Relaxed structures from a DFT study of an O vacancy near the interface of amorphous Al2O3 on bixbyite In2O3(001)

They can include metastable forms and reference structures, such as a clean host or a free molecule. Learned potentials proposed many of the starting structures, and made any amorphous part.

A periodic cell (Al88In96O275, charge +1, net moment 1 μB), relaxed in HSE06:
459
Lattice="10.1571 10.1571 0 -10.1571 10.1571 0 0 0 26.5713" pbc="T T T"
O -0.572 13.354 0.004
O -3.692 3.975 0.172
O -3.694 14.131 0.197
O 1.947 14.618 0.225
O 1.959 4.503 0.266
O 3.876 9.457 0.346
O -6.287 9.464 0.374
In -7.475 7.753 0.947
In 2.668 7.771 0.945
In -2.277 2.672 1.125
In 0.094 4.935 1.091
In 7.612 7.745 1.142
In 0.217 9.823 1.088
In -2.281 12.834 1.143
In 0.098 15.093 1.065
In 0.213 19.983 1.073
In 2.712 2.789 1.241
In -2.539 7.742 1.157
In 5.287 10.717 1.246
In 2.722 12.936 1.226
In -4.791 5.416 1.275
In 5.345 5.425 1.252
In -4.872 10.714 1.269
O -0.841 1.23 2.106
O -3.84 9.082 2.139
O 6.316 9.086 2.126
O -0.84 11.389 2.113
O 1.199 16.575 2.13
O 1.189 6.423 2.153
O -5.967 14.199 2.246
O 4.194 14.19 2.236
O -6.147 6.779 2.336
O 4.002 6.79 2.312
O -8.445 9.156 2.412
O 1.719 9.162 2.427
O -1.417 4.122 2.487
O -3.359 6.336 2.533
O -1.084 8.66 2.488
O 3.665 11.491 2.546
O -1.408 14.292 2.486
O -3.371 16.496 2.521
O -1.084 18.812 2.466
O -6.501 11.498 2.558
O -3.664 11.879 2.648
O 6.496 11.878 2.63
O 1.37 3.626 2.683
O 1.379 13.783 2.67
In 2.648 5.246 3.314
In -2.331 10.28 3.335
In 7.825 10.278 3.322
In 2.65 15.397 3.311
In 0.482 17.911 3.638
In -0.184 2.674 3.684
In -4.645 7.764 3.666
In 0.483 7.76 3.656
In 5.514 7.766 3.657
In -0.177 12.841 3.681
In -5.246 12.842 3.768
In 4.916 12.835 3.76
In -7.505 10.316 3.989
In 2.66 10.319 3.992
In -2.363 5.227 4.063
In -2.366 15.391 4.053
O 1.343 1.709 4.84
O -1.053 6.812 4.809
O -6.158 8.735 4.755
O 4.006 8.732 4.752
O 6.786 9.197 4.848
O 1.347 11.872 4.834
O 6.435 13.848 4.825
O -3.722 13.855 4.83
O -1.055 16.976 4.804
O 3.652 4.15 4.914
O 1.73 6.365 4.885
O -3.378 9.2 4.855
O -1.415 11.447 4.872
O 8.739 11.436 4.867
O 3.655 14.304 4.907
O 1.725 16.522 4.874
O -3.844 6.449 5.234
O 6.316 6.451 5.231
O -8.916 9.119 5.201
O 1.25 9.124 5.213
O -0.954 4.041 5.263
O -6.072 11.505 5.279
O 4.091 11.505 5.276
O -0.955 14.207 5.26
In 0.147 0.507 6.218
In -2.388 2.708 6.221
In 2.678 2.72 6.223
In 0.153 5.599 6.22
In -7.497 7.795 6.206
In -2.413 7.795 6.2
In 2.668 7.794 6.21
In 7.75 7.795 6.202
In -4.941 9.981 6.198
In 5.228 9.982 6.192
In 0.15 10.675 6.217
In -2.386 12.877 6.222
In 2.679 12.884 6.22
In -4.944 15.076 6.233
In 5.208 15.076 6.231
In 0.149 15.764 6.219
O 1.264 4.068 7.213
O -6.073 6.46 7.2
O 4.092 6.459 7.202
O -0.99 9.148 7.155
O -3.831 11.544 7.167
O 6.331 11.537 7.173
O 1.262 14.235 7.209
O -0.985 19.297 7.174
O -6.532 9.229 7.538
O 3.639 9.229 7.532
O -1.048 1.746 7.635
O -3.37 4.145 7.552
O -1.434 6.387 7.551
O 1.33 6.833 7.646
O -3.763 8.773 7.616
O 6.407 8.774 7.614
O -8.452 11.462 7.586
O 1.702 11.477 7.576
O -1.049 11.92 7.642
O -3.37 14.304 7.571
O -1.433 16.543 7.562
O 1.324 16.998 7.641
O -6.142 13.846 7.672
O 4.012 13.853 7.671
In 2.678 5.266 8.426
In -2.424 10.36 8.367
In 7.745 10.35 8.39
In 2.672 15.436 8.432
In -5.32 7.825 8.735
In -0.22 7.817 8.731
In 4.862 7.824 8.729
In 0.488 2.725 8.752
In -4.597 12.89 8.764
In 0.477 12.914 8.754
In 5.564 12.894 8.757
In -0.217 17.972 8.754
In -2.408 5.278 9.077
In -7.495 10.353 9.103
In 2.677 10.372 9.077
In -2.408 15.441 9.095
O -3.774 6.85 9.825
O 6.399 6.858 9.842
O 1.311 8.817 9.847
O -1.052 3.701 9.853
O -1.456 9.254 9.888
O 8.712 9.252 9.929
O -3.375 11.484 9.922
O 6.781 11.482 9.922
O -6.157 11.939 9.945
O 4.001 11.941 9.92
O -1.059 13.873 9.904
O 1.314 18.948 9.877
O 1.709 4.16 9.99
O 3.632 6.414 9.966
O 1.685 14.349 9.988
O 3.616 16.584 9.978
O -3.806 4.108 10.3
O -0.989 6.484 10.322
O -6.082 9.189 10.303
O 4.086 9.199 10.287
O 1.24 11.588 10.33
O -3.824 14.26 10.328
O -0.986 16.636 10.344
O 1.238 1.409 10.359
In -2.488 7.848 11.219
In 2.683 7.883 11.243
In 0.077 10.083 11.216
In -2.39 2.752 11.261
In 0.12 4.918 11.26
In -4.93 5.646 11.28
In 5.222 5.652 11.283
In 7.703 7.848 11.263
In -7.486 7.868 11.309
In -4.972 10.718 11.293
In 5.184 10.747 11.298
In -2.395 12.915 11.276
In 2.662 12.912 11.325
In 0.116 15.104 11.323
In 0.112 20.191 11.297
In 2.657 2.727 11.354
O -3.896 9.173 12.221
O 6.261 9.197 12.22
O 4.11 14.261 12.197
O 4.095 4.124 12.286
O 1.242 6.468 12.279
O -1 1.414 12.373
O -1 11.582 12.368
O 1.221 16.635 12.405
O -1.134 8.854 12.54
O -1.41 4.182 12.613
O -3.374 6.43 12.61
O -8.462 9.26 12.612
O 1.656 9.269 12.572
O -3.733 11.965 12.608
O 6.402 12.023 12.61
O -3.426 16.606 12.611
O -1.095 18.965 12.628
O -6.151 6.907 12.72
O 3.96 6.935 12.71
O 1.309 13.866 12.74
O -1.436 14.345 12.722
O 1.35 3.736 12.776
O 3.593 11.522 12.796
O -6.541 11.567 12.848
In 2.698 5.343 13.383
In -2.512 10.329 13.44
In 7.646 10.329 13.427
In 2.711 15.475 13.429
In 0.335 7.844 13.548
In -5.199 12.933 13.812
In 4.886 12.928 13.838
In 0.348 17.975 13.792
In -0.202 2.785 13.889
In -4.67 7.822 13.914
In 5.488 7.814 13.894
In -0.188 12.908 13.872
In -2.301 5.366 14.12
In 2.53 10.307 14.21
In -2.502 15.458 14.168
In -7.622 10.321 14.282
O 7.036 8.886 14.832
O 3.608 14.263 14.834
O -1.13 7.064 14.869
O -3.188 8.975 14.882
O 4.133 9.119 14.907
O -5.867 9.319 14.871
O -1.238 16.988 14.875
O 1.057 1.619 15.113
O -3.533 3.613 15.058
O 3.606 4.589 15.135
O 5.793 11.399 15.127
O 1.029 11.65 15.052
O 5.975 5.997 15.248
O 0.925 9.064 15.223
O -1.472 11.086 15.224
O 8.642 11.325 15.189
O 0.962 19.323 15.235
O -0.963 4.147 15.319
O -3.967 6.203 15.297
O 1.657 6.511 15.344
O -4.108 11.758 15.286
O 2.224 16.476 15.366
O -1.436 13.749 15.487
Al 7.206 12.208 15.747
Al -2.211 8.041 15.935
Al -2.546 12.301 15.934
Al -2.09 18.19 15.916
Al -0.051 10.372 16.046
Al 4.727 10.352 16.025
Al -5.237 10.527 16.026
Al -0.057 0.265 16.059
O -6.748 11.488 16.124
O 3.284 11.356 16.203
Al -4.099 4.77 16.296
Al 4.958 5.051 16.303
Al 2.451 5.296 16.304
Al 0.662 7.629 16.327
Al 2.92 14.967 16.317
O 1.286 14.054 16.356
O 1.341 4.004 16.627
Al 1.936 2.164 16.713
Al 1.827 12.281 16.686
Al -0.331 4.678 16.854
O -0.874 8.871 16.878
Al -0.36 14.827 16.927
Al 1.655 17.154 16.898
O -1.011 19.221 16.891
O 4.634 14.263 17.102
O -4.9 13.762 17.17
O 0.017 16.583 17.245
O -0.299 6.402 17.315
O 7.084 7.554 17.296
O -2.639 4.806 17.43
O 3.694 5.815 17.437
O -3.043 7.606 17.403
O 0.685 1.067 17.521
O -4.531 9.945 17.531
O 5.623 9.937 17.458
O 0.633 11.165 17.517
O 7.217 12.223 17.508
O -2.163 15.024 17.49
O -2.603 12.115 17.675
O 2.768 16.05 17.783
O 1.324 8.269 17.931
O 1.446 18.551 17.99
Al -0.345 18.291 18.339
O 2.533 2.757 18.401
O -0.503 3.798 18.439
Al -2.502 6.284 18.421
Al 5.907 8.388 18.383
O 2.458 12.967 18.372
Al -2.581 16.431 18.379
Al -2.229 3.329 18.538
Al -0.386 8.082 18.538
Al -5.859 13.288 18.52
Al 4.189 13.346 18.539
O -0.309 13.921 18.52
Al -4.295 8.273 18.561
Al -2.097 13.579 18.555
Al -3.597 10.954 18.732
Al 6.476 10.986 18.67
O 4.218 8.08 18.756
O -6.016 7.927 18.893
Al 2.581 8.541 19.14
O 6.035 6.381 19.186
Al 1.109 3.474 19.326
Al 4.012 6.306 19.28
Al -7.554 8.633 19.315
Al -9.359 10.802 19.255
Al 0.771 10.781 19.268
O 4.953 11.896 19.326
O -3.943 6.532 19.365
O -5.098 11.893 19.445
O 6.831 9.404 19.515
Al 1.173 13.646 19.458
Al 3.418 16.316 19.461
O -1.353 17.165 19.462
O -1.296 6.937 19.586
O -3.339 9.379 19.599
O -0.444 9.502 19.644
O -0.413 19.672 19.578
O -3.32 3.88 19.747
O 4.291 4.478 19.685
O 2.452 10.245 19.659
O -7.669 10.334 19.731
O 4.299 14.664 19.69
O -3.229 14.001 19.776
O 7.7 11.643 19.943
O 2.356 7.075 20.086
O -2.405 11.553 20.137
O 0.35 2.089 20.186
O 0.406 12.213 20.251
O 2.132 17.41 20.293
O 1.804 4.62 20.387
O 1.947 14.931 20.379
Al -4.222 5.294 20.619
Al 8.239 9.825 20.62
Al -4.16 15.391 20.646
Al -1.952 9.801 20.729
Al 3.937 11.083 20.732
Al -6.178 11.083 20.792
Al -3.67 12.662 20.973
Al 6.496 12.713 20.954
O 4.541 6.366 21.142
O -5.828 6.27 21.205
Al -1.564 16.949 21.268
Al 3.659 4.084 21.36
Al -1.593 6.754 21.359
Al 3.682 14.306 21.436
Al 1.726 6.064 21.502
O -7.033 12.505 21.544
O 3.094 12.545 21.481
Al -0.822 2.254 21.591
Al -0.893 12.354 21.576
O 5.563 11.349 21.71
O -2.8 15.819 21.706
Al 1.694 16.278 21.67
O -2.854 5.636 21.763
O -2.293 8.345 21.849
O 7.881 8.378 21.777
O -6.412 9.458 21.799
O 3.765 9.488 21.758
O -4.591 11.311 21.791
O -4.711 14.053 21.82
O 5.445 14.069 21.83
O -0.051 6.101 21.984
O 9.164 10.675 21.993
O -0.079 16.257 21.992
O -2.354 2.932 22.089
O -0.983 10.634 22.071
Al -6.145 7.692 22.232
Al 4.042 7.704 22.165
O -2.387 13.063 22.151
O 0.19 3.365 22.538
O 0.157 13.521 22.481
O 2.61 4.621 22.706
O 2.42 7.305 22.734
Al 1.868 2.832 22.842
Al 1.822 12.955 22.821
O 2.558 14.754 22.769
O 2.426 17.455 22.874
O -8.674 11.107 22.971
O 1.5 11.09 22.957
Al -3.187 4.216 23.101
Al -3.215 14.333 23.133
Al -7.22 10.149 23.216
Al 2.96 10.138 23.185
Al 6.945 8.3 23.338
Al -0.005 0.06 23.397
Al -0.143 4.949 23.393
Al -3.221 8.288 23.402
Al 0.028 10.198 23.439
Al -0.192 15.082 23.39
O -4.923 7.699 23.524
O 5.232 7.74 23.502
Al -4.424 11.322 23.532
Al 5.739 11.331 23.469
O 0.131 18.717 23.949
O 0.147 8.529 23.961
O -3.263 10.002 24.04
O 6.911 10.019 23.98
O 4.117 11.071 24.113
O -1.679 4.684 24.155
O -3.998 5.357 24.207
O -6.054 11.072 24.15
O -3.985 12.867 24.212
O 6.197 12.861 24.17
O -1.712 14.824 24.172
O -4.011 15.542 24.16
Al 1.791 7.648 24.45
O -2.185 17.549 24.418
O 0.907 5.865 24.542
O -2.176 7.378 24.459
O 0.882 15.992 24.537
O 1.689 3.138 24.617
O 2.538 9.298 24.62
O 1.643 13.251 24.595
Al 1.78 17.829 24.554
O -7.632 9.318 24.66
O -0.666 1.05 24.772
O -0.652 11.176 24.811
Al -5.308 6.315 24.922
Al 4.856 6.343 24.887
Al 2.341 14.962 25.103
Al 2.373 4.861 25.158
Al -2.643 15.984 25.235
Al -2.625 5.801 25.261
O 4.126 14.714 25.309
O 4.154 4.578 25.373
O 3.151 6.777 25.391
Al -0.664 7.765 25.425
Al -2.219 10.49 25.415
Al 7.931 10.507 25.378
Al -0.691 17.942 25.396
O 3.16 16.949 25.47
Al 0.48 2.243 25.572
Al 0.474 12.382 25.6
Al -4.876 13.397 25.631
Al 5.292 13.403 25.583
Al 3.234 10.6 25.739
Al -6.931 10.607 25.768
O -4.107 6.703 26.309
O 6.05 6.713 26.283
O -1.524 9.13 26.335
O 8.628 9.15 26.312
O 0.894 18.216 26.32
O 0.903 8.083 26.352
O 4.229 12.138 26.428
O -8.567 11.309 26.532
O 1.603 11.296 26.534
O 6.954 11.311 26.533
O -5.936 12.139 26.461
O -1.352 16.504 26.529
O -0.559 3.204 26.568
O -1.336 6.33 26.555
O -3.202 11.306 26.556

A periodic cell (Al88In96O275), relaxed in HSE06:
459
Lattice="10.1571 10.1571 0 -10.1571 10.1571 0 0 0 26.5713" pbc="T T T"
O -0.548 3.184 -0.001
O 1.578 11.236 0.031
O -3.217 11.283 0
O -0.607 13.328 0.015
O -3.627 3.977 0.179
O -3.72 14.1 0.22
O 1.931 14.599 0.175
O 1.961 4.486 0.254
O -6.295 9.443 0.359
O 3.877 9.435 0.359
In -7.483 7.723 0.914
In 2.666 7.751 0.954
In 0.104 15.076 1.038
In -2.257 2.66 1.145
In 0.101 4.923 1.086
In 7.62 7.739 1.144
In 0.209 9.788 1.109
In 0.223 19.977 1.075
In 2.717 2.779 1.236
In -4.825 5.393 1.231
In -2.55 7.712 1.167
In -2.302 12.817 1.164
In 2.721 12.942 1.214
In 5.355 5.416 1.265
In -4.886 10.692 1.273
In 5.283 10.703 1.26
O -0.83 1.222 2.116
O -3.847 9.066 2.144
O 6.324 9.078 2.129
O -0.85 11.368 2.122
O 1.193 16.562 2.117
O 1.196 6.406 2.158
O -5.968 14.189 2.25
O 4.194 14.173 2.238
O -6.157 6.764 2.316
O 4.009 6.779 2.321
O -8.438 9.142 2.405
O 1.721 9.136 2.442
O -1.397 4.117 2.497
O -3.383 6.304 2.527
O -1.088 8.634 2.497
O 3.665 11.486 2.55
O -1.406 14.286 2.486
O -3.36 16.492 2.523
O -1.077 18.805 2.465
O -6.504 11.486 2.556
O 6.502 11.867 2.638
O 1.38 3.614 2.681
O -3.673 11.859 2.658
O 1.377 13.78 2.658
In 2.653 5.234 3.322
In -2.333 10.265 3.343
In 7.836 10.272 3.33
In 2.65 15.391 3.307
In 0.493 17.902 3.634
In -0.171 2.673 3.696
In -4.651 7.744 3.661
In 0.49 7.745 3.666
In 5.522 7.761 3.664
In -0.174 12.835 3.677
In -5.243 12.835 3.773
In 4.921 12.831 3.763
In -7.502 10.307 3.99
In 2.664 10.315 3.994
In -2.363 5.221 4.06
In -2.353 15.388 4.057
O 1.355 1.707 4.846
O -1.05 6.804 4.812
O -6.153 8.727 4.751
O 4.015 8.733 4.753
O 6.795 9.195 4.85
O 1.354 11.873 4.832
O 6.441 13.842 4.829
O -3.713 13.854 4.827
O -1.045 16.976 4.804
O 3.662 4.145 4.918
O 1.737 6.361 4.89
O -3.375 9.187 4.856
O -1.41 11.443 4.873
O 8.749 11.434 4.873
O 3.661 14.306 4.906
O 1.734 16.521 4.869
O -3.838 6.445 5.235
O 6.329 6.45 5.233
O -8.909 9.117 5.2
O 1.257 9.123 5.219
O -0.947 4.041 5.268
O -6.066 11.497 5.278
O 4.097 11.506 5.279
O -0.942 14.206 5.261
In 0.161 0.509 6.228
In -2.375 2.71 6.229
In 2.694 2.717 6.234
In 0.16 5.597 6.23
In -7.487 7.796 6.211
In -2.406 7.793 6.205
In 2.677 7.796 6.215
In 7.763 7.796 6.208
In -4.929 9.98 6.2
In 5.239 9.987 6.195
In 0.159 10.678 6.221
In -2.376 12.876 6.226
In 2.687 12.889 6.222
In -4.931 15.075 6.239
In 5.215 15.076 6.236
In 0.159 15.766 6.224
O 1.28 4.07 7.213
O -6.06 6.465 7.204
O 4.104 6.463 7.195
O -0.981 9.148 7.157
O -3.819 11.546 7.159
O 6.343 11.543 7.176
O 1.278 14.242 7.213
O -0.973 19.301 7.178
O -6.519 9.233 7.537
O 3.648 9.237 7.531
O -1.031 1.752 7.642
O -3.356 4.153 7.553
O -1.422 6.39 7.554
O 1.339 6.837 7.649
O -3.75 8.775 7.618
O 6.42 8.785 7.611
O -8.437 11.463 7.59
O 1.717 11.483 7.575
O -1.03 11.923 7.639
O -3.352 14.31 7.568
O -1.417 16.549 7.562
O 1.335 17.002 7.639
O -6.122 13.851 7.676
O 4.023 13.858 7.673
In 2.693 5.271 8.433
In -2.411 10.364 8.373
In 7.761 10.357 8.399
In 2.686 15.448 8.443
In -5.307 7.837 8.747
In -0.207 7.825 8.741
In 4.872 7.838 8.728
In 0.51 2.73 8.767
In -4.571 12.899 8.779
In 0.496 12.922 8.757
In 5.58 12.906 8.762
In -0.201 17.981 8.764
In -2.394 5.286 9.084
In -7.469 10.367 9.114
In 2.693 10.388 9.083
In -2.389 15.449 9.099
O -3.756 6.86 9.828
O 6.421 6.878 9.824
O 1.327 8.83 9.85
O -1.038 3.709 9.855
O -1.435 9.261 9.895
O 8.731 9.265 9.938
O -3.344 11.5 9.907
O 6.797 11.498 9.921
O -6.132 11.944 9.938
O 4.017 11.961 9.926
O -1.027 13.891 9.884
O 1.334 18.958 9.868
O 1.722 4.168 9.986
O 3.643 6.45 9.95
O 1.699 14.367 10
O 3.628 16.6 9.984
O -3.792 4.12 10.301
O -0.974 6.488 10.322
O -6.056 9.204 10.307
O 4.1 9.222 10.286
O 1.265 11.601 10.33
O -3.786 14.274 10.334
O -0.968 16.649 10.344
O 1.268 1.424 10.366
In -2.468 7.857 11.231
In 0.103 10.088 11.233
In -2.372 2.765 11.264
In 0.142 4.924 11.265
In -4.913 5.664 11.285
In 5.242 5.691 11.266
In -7.472 7.897 11.322
In 2.695 7.905 11.25
In 7.721 7.86 11.278
In -10.015 10.045 11.311
In -4.961 10.74 11.331
In 5.2 10.766 11.301
In -2.325 12.919 11.268
In 2.679 12.936 11.332
In 0.137 15.129 11.348
In 2.702 2.735 11.38
O 4.077 4.194 12.194
O -3.876 9.168 12.224
O 6.28 9.23 12.213
O 4.132 14.28 12.2
O 1.252 6.482 12.278
O -0.985 1.43 12.369
O -0.925 11.589 12.387
O 1.239 16.671 12.422
O -1.401 4.196 12.618
O -3.361 6.433 12.613
O -1.106 8.847 12.553
O -8.412 9.324 12.586
O 1.669 9.283 12.59
O -3.637 11.916 12.558
O 6.418 12.042 12.61
O -3.443 16.658 12.6
O -1.065 18.972 12.637
O -6.131 6.933 12.72
O 3.96 6.984 12.708
O -1.371 14.35 12.707
O 1.355 3.749 12.77
O 3.601 11.554 12.809
O 1.375 13.898 12.778
O -6.413 11.667 12.868
In 2.727 5.353 13.356
In 7.674 10.344 13.42
In 2.742 15.512 13.448
In -2.472 10.334 13.452
In 0.363 7.84 13.582
In -4.859 13.186 13.743
In 4.912 12.953 13.83
In 0.315 17.941 13.845
In -0.196 2.815 13.896
In -4.659 7.857 13.912
In 5.468 7.864 13.917
In -0.149 12.951 13.889
In -2.299 5.379 14.129
In -2.714 15.354 14.146
In -7.58 10.402 14.239
In 2.518 10.352 14.221
O 7.038 8.938 14.829
O -1.137 7.066 14.879
O -3.171 8.982 14.883
O 4.11 9.185 14.924
O -5.839 9.384 14.859
O 3.777 14.403 14.859
O -1.314 16.923 14.862
O 1.075 1.654 15.1
O -3.509 3.621 15.056
O 3.58 4.69 15.138
O 5.787 11.435 15.142
O 1.059 11.69 15.096
O 0.924 9.107 15.245
O -9.176 9.213 15.175
O -1.449 11.095 15.232
O 8.656 11.354 15.183
O -0.955 4.183 15.332
O -3.97 6.222 15.309
O 5.893 6.232 15.34
O 1.633 6.577 15.344
O -4.03 11.805 15.266
O 2.213 16.489 15.365
O -1.263 13.726 15.594
Al 7.216 12.215 15.755
Al -2.205 8.044 15.932
Al -2.482 12.348 15.942
Al -2.13 18.16 15.883
Al -0.046 0.27 16.03
Al 4.714 10.404 16.048
Al -5.213 10.654 15.953
Al -0.043 10.407 16.069
O -6.743 11.532 16.151
Al -4.15 4.76 16.264
Al 4.924 5.142 16.294
Al 2.421 5.352 16.3
O 3.301 11.42 16.281
Al 3.002 15.006 16.342
Al 0.683 7.687 16.36
O 1.402 14.09 16.426
O 1.335 4.041 16.635
Al 1.933 2.196 16.703
Al 1.841 12.312 16.764
O -0.997 19.197 16.828
Al -0.327 4.727 16.864
O -0.889 8.878 16.892
Al -0.307 14.833 16.936
Al 1.73 17.171 16.919
O -4.918 13.848 17.166
O 4.645 14.224 17.166
O -0.245 6.441 17.346
O 7.1 7.602 17.328
O 0.099 16.586 17.277
O -2.678 4.838 17.417
O -3.102 7.65 17.399
O 0.672 1.088 17.501
O 3.638 5.854 17.468
O 5.611 9.962 17.47
O -4.462 10.108 17.457
O 7.234 12.23 17.52
O -2.121 15.062 17.504
O 0.623 11.184 17.554
O -2.556 12.186 17.691
O 2.994 16.183 17.749
O 1.453 18.609 17.939
O 1.302 8.317 17.968
Al -0.342 18.294 18.285
O 2.518 2.779 18.402
O -0.522 3.833 18.439
Al -2.72 6.292 18.43
Al 5.891 8.409 18.383
Al -4.301 8.552 18.37
Al -2.594 16.454 18.379
Al -2.249 3.383 18.511
Al -0.435 8.04 18.537
O 2.437 12.967 18.488
Al -5.873 13.319 18.496
Al 4.164 13.356 18.619
Al -2.045 13.639 18.578
O -0.261 13.978 18.585
Al 6.476 10.997 18.679
Al -3.557 11.065 18.735
O 4.208 8.098 18.786
O -5.946 8.169 18.819
O -4.26 6.363 19.217
O 6.02 6.387 19.187
Al 2.567 8.549 19.165
Al -7.546 8.695 19.243
Al -9.382 10.822 19.233
Al 1.092 3.492 19.316
Al 3.991 6.313 19.281
Al -6.252 6.361 19.346
Al 0.749 10.762 19.296
O -5.102 11.926 19.437
O 4.963 11.902 19.37
O -3.336 9.431 19.549
O 6.817 9.411 19.519
O -1.358 17.185 19.455
O -0.422 19.674 19.549
O -1.477 6.93 19.556
Al 1.173 13.638 19.59
O -3.349 3.861 19.745
O 4.286 4.483 19.692
O -0.467 9.464 19.669
O 2.436 10.243 19.692
O -7.693 10.368 19.733
O -3.215 14.016 19.784
O 4.204 14.664 19.786
O 7.696 11.622 19.976
O 2.337 7.079 20.101
O 2.269 17.39 20.134
O 0.327 2.104 20.17
O -2.413 11.566 20.156
O 0.366 12.185 20.292
O 1.788 4.624 20.393
Al 8.228 9.833 20.608
Al -4.177 15.39 20.634
Al -4.264 5.232 20.665
Al -1.971 9.816 20.73
O 1.864 14.825 20.711
Al -6.176 11.103 20.781
Al 3.921 11.058 20.75
Al -3.654 12.682 20.989
Al 6.47 12.68 20.957
O 4.519 6.35 21.151
O -5.71 6.372 21.209
Al -1.619 16.979 21.247
Al 3.658 4.092 21.367
Al -1.628 6.757 21.351
Al 1.711 6.064 21.507
O 3.066 12.482 21.493
Al 3.615 14.256 21.525
Al 1.603 16.448 21.456
Al -0.85 2.25 21.573
Al -0.861 12.353 21.647
O -7.034 12.512 21.551
O -2.878 5.632 21.734
O 5.549 11.322 21.735
O -2.83 15.838 21.706
O -2.334 8.349 21.839
O 7.844 8.398 21.776
O -6.418 9.473 21.795
O 3.761 9.457 21.771
O -4.586 11.323 21.791
O 5.429 14.038 21.85
O -4.707 14.054 21.826
O -0.113 16.319 21.946
O -0.08 6.109 21.965
O 9.168 10.668 21.983
O -2.379 2.92 22.095
O -1.016 10.627 22.104
Al -6.132 7.713 22.248
Al 4.03 7.686 22.175
O -2.362 13.09 22.16
O 0.167 3.366 22.524
O 0.21 13.502 22.56
O 2.597 4.622 22.71
O 2.405 7.298 22.748
Al 1.848 2.837 22.828
O 2.4 17.406 22.777
Al 1.873 12.872 22.925
O 1.481 11.023 22.96
O -8.686 11.116 22.964
Al -3.223 4.188 23.113
Al -3.208 14.353 23.131
O 2.833 14.484 23.108
Al 2.946 10.087 23.2
Al -7.224 10.175 23.199
Al 6.919 8.317 23.341
Al -0.171 15.106 23.35
Al -0.008 0.054 23.387
Al -0.173 4.947 23.378
Al -3.234 8.284 23.412
O 5.216 7.73 23.514
Al 0.006 10.162 23.456
Al -4.425 11.322 23.535
Al 5.706 11.326 23.488
O -4.936 7.723 23.562
O 0.131 18.702 23.925
O 0.133 8.497 23.973
O -3.274 9.995 24.049
O 6.888 10.025 23.997
O -1.706 4.67 24.144
O 4.087 11.048 24.125
O -6.058 11.074 24.15
O -1.696 14.871 24.141
O -4.026 5.354 24.198
O -3.976 12.864 24.215
O 6.173 12.853 24.191
O -4.006 15.543 24.17
O -2.199 17.585 24.421
O 0.891 5.842 24.532
O -2.184 7.357 24.451
Al 1.775 7.624 24.469
O 0.946 15.942 24.475
Al 1.787 17.777 24.506
O 1.681 3.124 24.605
O -7.632 9.29 24.609
O 2.524 9.27 24.649
O 1.654 13.089 24.692
O -0.673 1.041 24.762
O -0.669 11.128 24.84
Al -5.3 6.331 24.947
Al 4.848 6.325 24.897
Al 2.404 14.827 25.011
Al 2.366 4.84 25.141
Al -2.632 16.012 25.216
Al -2.641 5.779 25.265
O 4.149 4.557 25.351
O 3.141 6.752 25.398
Al -0.679 7.736 25.434
Al -2.238 10.458 25.437
Al 7.922 10.515 25.381
O 3.182 16.978 25.429
Al -0.694 17.97 25.39
O 4.192 14.743 25.537
Al 0.481 2.226 25.563
Al -4.883 13.38 25.632
Al 5.325 13.381 25.641
Al 0.439 12.314 25.663
Al -6.939 10.578 25.751
Al 3.214 10.578 25.759
O -4.082 6.71 26.312
O 6.049 6.702 26.29
O -1.542 9.095 26.349
O 8.632 9.164 26.318
O 0.893 18.203 26.295
O 0.893 8.045 26.359
O 4.23 12.112 26.442
O -8.571 11.282 26.513
O 6.946 11.319 26.538
O -5.945 12.121 26.458
O -1.347 16.512 26.51
O -1.338 6.303 26.552
